Relaxed structures: Fddd TiSi2(111) on P-4m2 CdZnTe2(100) [zincblende (110)]

5 cells of TiSi2(111) on 4 of CdZnTe2(100), with [2-1-1] along [011]; the film is strained by +4.7% and −3.9% in the plane and −0.1% along its normal. The learned potential PET-MAD placed the film on the substrate, for up to three pairs of terminations. DFT then relaxed up to 6 Å on each side of the interface, with the rest of the substrate held and the rest of the film rigid, and the same atoms of each slab alone.

The interface (20 Cd, 80 Si, 40 Te, 40 Ti and 20 Zn atoms), relaxed in r2SCAN+rVV10:
200
Lattice="4.4305 6.3806 0 -13.2915 6.3806 0 0 0 50.4" pbc="T T F"
Te -0.002 1.645 7.317
Te -8.863 8.025 7.317
Te -4.432 8.025 7.317
Te -0.002 8.025 7.317
Zn -2.219 2.778 8.106
Zn -11.079 9.159 8.106
Zn -6.649 9.159 8.106
Zn -2.219 9.159 8.106
Cd 0.002 0.088 9.661
Cd -8.86 6.468 9.661
Cd -4.429 6.468 9.661
Cd 0.001 6.468 9.661
Te -6.646 4.718 9.831
Te -2.216 4.718 9.831
Te 2.215 4.718 9.831
Te -6.646 11.098 9.831
Te 0 1.727 11.986
Zn -6.646 3.19 11.986
Zn -2.215 3.19 11.986
Zn 2.215 3.19 11.986
Te -8.861 8.108 11.986
Te -4.431 8.108 11.986
Te 0 8.108 11.986
Zn -6.646 9.571 11.986
Cd 0 0 14.201
Te -6.646 4.653 14.201
Te -2.215 4.653 14.201
Te 2.215 4.653 14.201
Cd -8.861 6.381 14.201
Cd -4.431 6.381 14.201
Cd 0 6.381 14.201
Te -6.646 11.034 14.201
Te 0 1.727 16.416
Zn -6.646 3.19 16.416
Zn -2.215 3.19 16.416
Zn 2.215 3.19 16.416
Te -8.861 8.108 16.416
Te -4.431 8.108 16.416
Te 0 8.108 16.416
Zn -6.646 9.571 16.416
Cd 0 0 18.632
Te -6.646 4.653 18.632
Te -2.215 4.653 18.632
Te 2.215 4.653 18.632
Cd -8.861 6.381 18.632
Cd -4.431 6.381 18.632
Cd 0 6.381 18.632
Te -6.646 11.034 18.632
Te 0 1.727 20.847
Zn -6.646 3.19 20.847
Zn -2.215 3.19 20.847
Zn 2.215 3.19 20.847
Te -8.861 8.108 20.847
Te -4.431 8.108 20.847
Te 0 8.108 20.847
Zn -6.646 9.571 20.847
Te 2.143 4.713 22.928
Te -6.647 4.711 22.992
Te -2.127 4.729 23.038
Cd -8.91 6.347 23.025
Te -6.729 11.076 23.001
Cd -0.091 0.056 23.094
Cd -4.38 6.368 23.071
Cd 0.019 6.574 23.258
Zn 2.092 3.018 24.962
Zn -6.685 9.454 25.044
Zn -6.714 3.348 25.236
Te -8.965 8.084 25.213
Zn -2.147 3.407 25.339
Te -4.439 8.137 25.281
Te -0.101 1.672 25.371
Te -0.001 8.42 25.507
Te 1.705 5.083 26.524
Te -2.113 5.486 27.083
Te -6.84 5.075 27.263
Te -6.679 10.774 27.347
Cd -9.109 12.279 27.4
Cd -9.32 6.7 27.685
Cd -4.47 7.47 28.057
Cd 0.451 8.032 28.294
Si 0.88 5.169 28.942
Si -3.54 4.658 29.046
Si -3.545 9.93 29.076
Si -12.54 7.445 29.221
Si -8.073 8.565 29.263
Si -1.996 8.096 29.948
Si -2.007 2.909 29.998
Ti -5.85 9.428 30.019
Si 2.587 4.181 30.122
Ti -5.803 4.302 30.069
Ti -1.346 5.495 30.062
Si -10.808 5.555 30.107
Si -6.352 6.859 30.14
Ti 2.912 6.73 30.206
Ti -10.308 8.026 30.231
Ti 0.421 2.949 31.037
Ti -3.954 6.701 31.036
Ti -8.409 5.448 31.057
Ti -8.418 10.549 31.123
Ti 0.427 8.015 31.16
Si -3.515 4.151 31.517
Si 0.909 5.498 31.535
Si -12.461 6.763 31.526
Si -3.523 9.259 31.516
Si -8.031 8.021 31.599
Si -1.619 1.642 32.394
Si -6.037 5.423 32.385
Si -1.611 6.738 32.358
Si -10.492 9.293 32.426
Si -6.029 10.526 32.373
Si -5.593 2.893 32.639
Si -1.176 4.191 32.615
Si 3.237 5.454 32.638
Si -10.047 6.727 32.612
Si -5.582 7.962 32.609
Si 0.668 1.71 33.598
Si -8.196 4.255 33.592
Si -3.752 5.536 33.588
Si 0.667 6.814 33.608
Si -8.184 9.365 33.625
Ti -3.203 2.983 33.897
Ti 1.215 4.255 33.898
Ti -7.625 6.793 33.867
Ti -3.195 8.081 33.873
Ti -7.636 11.903 33.869
Ti -5.779 4.252 34.82
Ti -1.349 5.528 34.82
Ti 3.082 6.804 34.82
Ti -10.21 8.08 34.82
Ti -5.779 9.356 34.82
Si -0.788 2.979 35.144
Si -9.649 5.531 35.144
Si -5.218 6.807 35.144
Si -0.788 8.084 35.144
Si -9.649 10.636 35.144
Si -3.405 4.287 36.087
Si 1.026 5.563 36.087
Si -12.266 6.84 36.087
Si -7.835 8.116 36.087
Si -3.405 9.392 36.087
Si -2.932 1.742 36.338
Si 1.499 3.018 36.338
Si -7.362 5.571 36.338
Si -2.932 6.847 36.338
Si -7.362 10.675 36.338
Si -5.55 3.048 37.282
Si -1.119 4.325 37.282
Si 3.311 5.601 37.282
Si -9.98 6.877 37.282
Si -5.55 8.153 37.282
Ti -0.559 1.775 37.605
Ti -4.989 5.603 37.605
Ti -0.559 6.88 37.605
Ti -9.42 9.432 37.605
Ti -4.989 10.708 37.605
Ti -3.151 3.078 38.506
Ti 1.279 4.354 38.506
Ti -7.582 6.906 38.506
Ti -3.151 8.182 38.506
Ti -7.582 12.011 38.506
Si -6.988 4.324 38.823
Si -2.558 5.6 38.823
Si 1.873 6.876 38.823
Si -11.419 8.152 38.823
Si -6.988 9.428 38.823
Si -0.766 3.162 39.805
Si -9.627 5.714 39.805
Si -5.196 6.99 39.805
Si -0.766 8.266 39.805
Si -9.627 10.819 39.805
Si -0.294 0.606 40.043
Si -4.724 4.435 40.043
Si -0.294 5.711 40.043
Si -9.155 8.263 40.043
Si -4.724 9.539 40.043
Si -2.88 1.915 40.807
Si 1.55 3.191 40.807
Si -7.311 5.743 40.807
Si -2.88 7.019 40.807
Si -7.311 10.848 40.807
Ti -2.354 4.497 41.381
Ti 2.077 5.773 41.381
Ti -11.215 7.049 41.381
Ti -6.785 8.325 41.381
Ti -2.354 9.601 41.381
Ti -0.499 1.964 42.192
Ti -9.36 4.516 42.192
Ti -4.929 5.792 42.192
Ti -0.499 7.068 42.192
Ti -9.36 9.62 42.192
Si -4.482 3.288 42.518
Si -0.052 4.564 42.518
Si -8.913 7.116 42.518
Si -4.482 8.392 42.518
Si -8.913 12.221 42.518
Si -2.788 1.701 43.157
Si 1.642 2.977 43.157
Si -7.219 5.529 43.157
Si -2.788 6.806 43.157
Si -7.219 10.634 43.157

The strained slab of Fddd TiSi2(111) alone (80 Si and 40 Ti atoms), relaxed in r2SCAN+rVV10:
120
Lattice="4.4305 6.3806 0 -13.2915 6.3806 0 0 0 28" pbc="T T F"
Si -3.615 4.487 6.993
Si 0.816 5.762 6.993
Si -12.476 7.039 6.993
Si -8.045 8.315 6.993
Si -3.615 9.591 6.993
Si -1.931 2.869 7.699
Si 2.499 4.145 7.699
Si -10.793 5.421 7.699
Si -6.362 6.697 7.699
Si -1.932 7.973 7.699
Ti -5.89 4.187 7.992
Ti -1.46 5.463 7.992
Ti 2.971 6.739 7.991
Ti -10.321 8.016 7.991
Ti -5.89 9.292 7.992
Ti 0.4 2.932 8.811
Ti -8.461 5.484 8.811
Ti -4.031 6.76 8.811
Ti 0.4 8.036 8.811
Ti -8.461 10.588 8.811
Si -3.534 4.221 9.352
Si 0.896 5.497 9.352
Si -12.395 6.773 9.352
Si -7.965 8.049 9.352
Si -3.534 9.325 9.352
Si -1.655 1.71 10.153
Si -6.085 5.539 10.153
Si -1.655 6.815 10.153
Si -10.516 9.367 10.153
Si -6.085 10.643 10.153
Si -5.626 2.971 10.4
Si -1.196 4.247 10.4
Si 3.235 5.523 10.4
Si -10.057 6.799 10.4
Si -5.626 8.076 10.4
Si 0.645 1.783 11.374
Si -8.216 4.336 11.374
Si -3.786 5.612 11.374
Si 0.645 6.888 11.374
Si -8.216 9.44 11.374
Ti -3.224 3.048 11.677
Ti 1.207 4.324 11.677
Ti -7.654 6.876 11.677
Ti -3.224 8.152 11.677
Ti -7.654 11.981 11.677
Ti -5.805 4.321 12.608
Ti -1.374 5.597 12.608
Ti 3.056 6.873 12.608
Ti -10.236 8.149 12.608
Ti -5.805 9.425 12.608
Si -0.814 3.048 12.932
Si -9.675 5.6 12.932
Si -5.244 6.876 12.932
Si -0.814 8.152 12.932
Si -9.675 10.705 12.932
Si -3.43 4.356 13.876
Si 1 5.632 13.876
Si -12.292 6.908 13.876
Si -7.861 8.184 13.876
Si -3.43 9.461 13.876
Si -2.958 1.811 14.126
Si 1.473 3.087 14.126
Si -7.388 5.64 14.126
Si -2.958 6.916 14.126
Si -7.388 10.744 14.126
Si -5.575 3.117 15.07
Si -1.145 4.394 15.07
Si 3.286 5.67 15.07
Si -10.006 6.946 15.07
Si -5.575 8.222 15.07
Ti -0.585 1.844 15.393
Ti -5.015 5.672 15.393
Ti -0.585 6.948 15.393
Ti -9.445 9.501 15.393
Ti -5.015 10.777 15.393
Ti -3.177 3.147 16.294
Ti 1.253 4.423 16.294
Ti -7.608 6.975 16.294
Ti -3.177 8.251 16.294
Ti -7.608 12.08 16.294
Si -7.014 4.393 16.611
Si -2.584 5.669 16.611
Si 1.847 6.945 16.611
Si -11.445 8.221 16.611
Si -7.014 9.497 16.611
Si -0.792 3.231 17.593
Si -9.652 5.783 17.593
Si -5.222 7.059 17.593
Si -0.791 8.335 17.593
Si -9.652 10.888 17.593
Si -0.32 0.675 17.831
Si -4.75 4.504 17.831
Si -0.32 5.78 17.831
Si -9.181 8.332 17.831
Si -4.75 9.608 17.831
Si -2.906 1.984 18.595
Si 1.524 3.26 18.595
Si -7.337 5.812 18.595
Si -2.906 7.088 18.595
Si -7.337 10.916 18.595
Ti -6.81 3.289 19.169
Ti -2.38 4.566 19.169
Ti 2.051 5.842 19.169
Ti -11.241 7.118 19.169
Ti -6.81 8.394 19.169
Ti -0.525 2.032 19.98
Ti -9.386 4.585 19.98
Ti -4.955 5.861 19.98
Ti -0.525 7.137 19.98
Ti -9.386 9.689 19.98
Si -4.508 3.357 20.306
Si -0.077 4.633 20.306
Si -8.938 7.185 20.306
Si -4.508 8.461 20.306
Si -8.938 12.29 20.306
Si -2.814 1.77 20.945
Si 1.617 3.046 20.945
Si -7.244 5.598 20.945
Si -2.814 6.874 20.945
Si -7.244 10.703 20.945

The interface (20 Cd, 80 Si, 40 Te, 40 Ti and 20 Zn atoms), relaxed in r2SCAN+rVV10:
200
Lattice="4.4305 6.3806 0 -13.2915 6.3806 0 0 0 50.4" pbc="T T F"
Te -6.65 4.465 7.354
Te -2.219 4.465 7.354
Te 2.211 4.465 7.354
Te -6.65 10.846 7.354
Cd -8.865 5.92 8.074
Cd -4.434 5.92 8.074
Cd -0.004 5.92 8.074
Cd -8.865 12.3 8.074
Te -0.003 1.747 9.72
Zn -6.648 3.23 9.66
Zn -2.218 3.23 9.66
Zn 2.213 3.23 9.66
Te -8.864 8.128 9.72
Te -4.434 8.128 9.72
Te -0.003 8.128 9.72
Zn -6.648 9.61 9.66
Cd 0 0 11.924
Te -6.646 4.653 11.924
Te -2.215 4.653 11.924
Te 2.215 4.653 11.924
Cd -8.861 6.381 11.924
Cd -4.431 6.381 11.924
Cd 0 6.381 11.924
Te -6.646 11.034 11.924
Te 0 1.727 14.139
Zn -6.646 3.19 14.139
Zn -2.215 3.19 14.139
Zn 2.215 3.19 14.139
Te -8.861 8.108 14.139
Te -4.431 8.108 14.139
Te 0 8.108 14.139
Zn -6.646 9.571 14.139
Cd 0 0 16.354
Te -6.646 4.653 16.354
Te -2.215 4.653 16.354
Te 2.215 4.653 16.354
Cd -8.861 6.381 16.354
Cd -4.431 6.381 16.354
Cd 0 6.381 16.354
Te -6.646 11.034 16.354
Te 0 1.727 18.569
Zn -6.646 3.19 18.569
Zn -2.215 3.19 18.569
Zn 2.215 3.19 18.569
Te -8.861 8.108 18.569
Te -4.431 8.108 18.569
Te 0 8.108 18.569
Zn -6.646 9.571 18.569
Cd 0 0 20.785
Te -6.646 4.653 20.785
Te -2.215 4.653 20.785
Te 2.215 4.653 20.785
Cd -8.861 6.381 20.785
Cd -4.431 6.381 20.785
Cd 0 6.381 20.785
Te -6.646 11.034 20.785
Te -8.874 8.171 22.948
Te 0.004 1.713 23.023
Zn -2.232 3.144 22.988
Zn -6.62 3.2 23.01
Zn 2.179 3.226 23.001
Te -4.385 8.085 22.995
Te -0.001 8.076 23.026
Zn -6.598 9.528 22.959
Cd -8.747 6.297 24.987
Te -6.518 10.982 25.14
Cd -8.803 12.555 25.066
Te -6.577 4.627 25.235
Te 2.136 4.716 25.183
Cd -4.35 6.34 25.192
Te -2.18 4.556 25.303
Cd -0.121 6.47 25.349
Te -8.593 8.034 27.213
Zn -10.802 9.399 27.151
Te 0.494 1.363 27.409
Zn -6.512 9.566 27.415
Te -4.346 8.018 27.478
Te -0.425 8.364 27.471
Zn -7.066 3.725 27.836
Zn -2.354 4.56 27.94
Si -1.382 6.502 28.9
Si -6.215 5.779 29.143
Si -1.813 2.435 29.216
Si 2.599 4.265 29.213
Si -6.189 11.226 29.19
Si 0.64 5.293 29.744
Si -12.367 6.423 29.732
Si -7.911 7.532 29.836
Si -3.605 3.91 29.927
Ti -3.922 6.385 29.957
Ti 0.522 2.596 30.144
Ti -8.361 10.094 30.109
Ti -8.343 5.006 30.21
Ti 0.473 7.786 30.193
Si -3.501 8.916 30.177
Ti 3.004 6.378 30.937
Ti -10.232 7.542 31.038
Ti -5.889 8.911 31.032
Ti -5.845 3.797 31.102
Ti -1.395 4.999 31.132
Si -1.843 7.586 31.341
Si -6.257 6.345 31.49
Si -10.726 10.061 31.507
Si -1.916 2.487 31.571
Si -6.294 11.39 31.555
Si 0.649 1.265 32.322
Si -3.797 5.099 32.313
Si 0.634 6.32 32.305
Si -8.222 8.911 32.358
Si -3.759 10.185 32.42
Si -8.675 11.459 32.517
Si -4.235 2.516 32.596
Si 0.24 3.785 32.593
Si -8.623 6.337 32.583
Si -4.228 7.618 32.569
Si -1.633 6.282 33.526
Si -1.631 1.143 33.572
Si -6.059 4.991 33.555
Si -10.494 8.791 33.583
Si -6.08 10.082 33.576
Ti -2.187 3.73 33.831
Ti 2.247 4.985 33.805
Ti -11.058 6.264 33.832
Ti -6.61 7.55 33.843
Ti -2.183 8.816 33.847
Ti 0.387 2.443 34.774
Ti -8.474 4.995 34.774
Ti -4.044 6.271 34.774
Ti 0.387 7.547 34.774
Ti -8.474 10.1 34.774
Si -4.605 3.716 35.098
Si -0.174 4.992 35.098
Si 4.256 6.268 35.098
Si -9.035 7.544 35.098
Si -4.605 8.82 35.098
Si -1.988 2.408 36.042
Si 2.443 3.684 36.042
Si -6.418 6.236 36.042
Si -1.988 7.512 36.042
Si -6.418 11.34 36.042
Si -6.891 3.676 36.292
Si -2.461 4.952 36.292
Si 1.97 6.228 36.292
Si -11.322 7.505 36.292
Si -6.891 8.781 36.292
Si -4.273 2.37 37.236
Si 0.157 3.646 37.236
Si -8.704 6.199 37.236
Si -4.273 7.475 37.236
Si -8.704 11.303 37.236
Ti -0.403 1.091 37.559
Ti -4.834 4.92 37.559
Ti -0.403 6.196 37.559
Ti -9.264 8.748 37.559
Ti -4.834 10.024 37.559
Ti -2.241 3.617 38.46
Ti 2.19 4.893 38.46
Ti -11.102 6.169 38.46
Ti -6.671 7.445 38.46
Ti -2.241 8.721 38.46
Si 1.596 2.371 38.778
Si -7.265 4.923 38.778
Si -2.835 6.199 38.778
Si 1.596 7.476 38.778
Si -7.265 10.028 38.778
Si -4.627 3.533 39.759
Si -0.196 4.809 39.759
Si -9.057 7.361 39.759
Si -4.627 8.637 39.759
Si -9.057 12.466 39.759
Si -0.668 2.26 39.997
Si -9.529 4.812 39.997
Si -5.099 6.088 39.997
Si -0.668 7.364 39.997
Si -9.529 9.917 39.997
Si -6.943 3.504 40.761
Si -2.512 4.78 40.761
Si 1.919 6.056 40.761
Si -11.373 7.332 40.761
Si -6.942 8.609 40.761
Ti -3.038 2.198 41.335
Ti 1.392 3.474 41.335
Ti -7.469 6.026 41.335
Ti -3.038 7.303 41.335
Ti -7.469 11.131 41.335
Ti -0.463 0.903 42.146
Ti -4.894 4.731 42.146
Ti -0.463 6.007 42.146
Ti -9.324 8.56 42.146
Ti -4.894 9.836 42.146
Si -0.91 3.407 42.472
Si -9.771 5.959 42.472
Si -5.341 7.235 42.472
Si -0.91 8.511 42.472
Si -9.771 11.063 42.472
Si -7.035 3.717 43.111
Si -2.604 4.994 43.111
Si 1.826 6.27 43.111
Si -11.465 7.546 43.111
Si -7.035 8.822 43.111
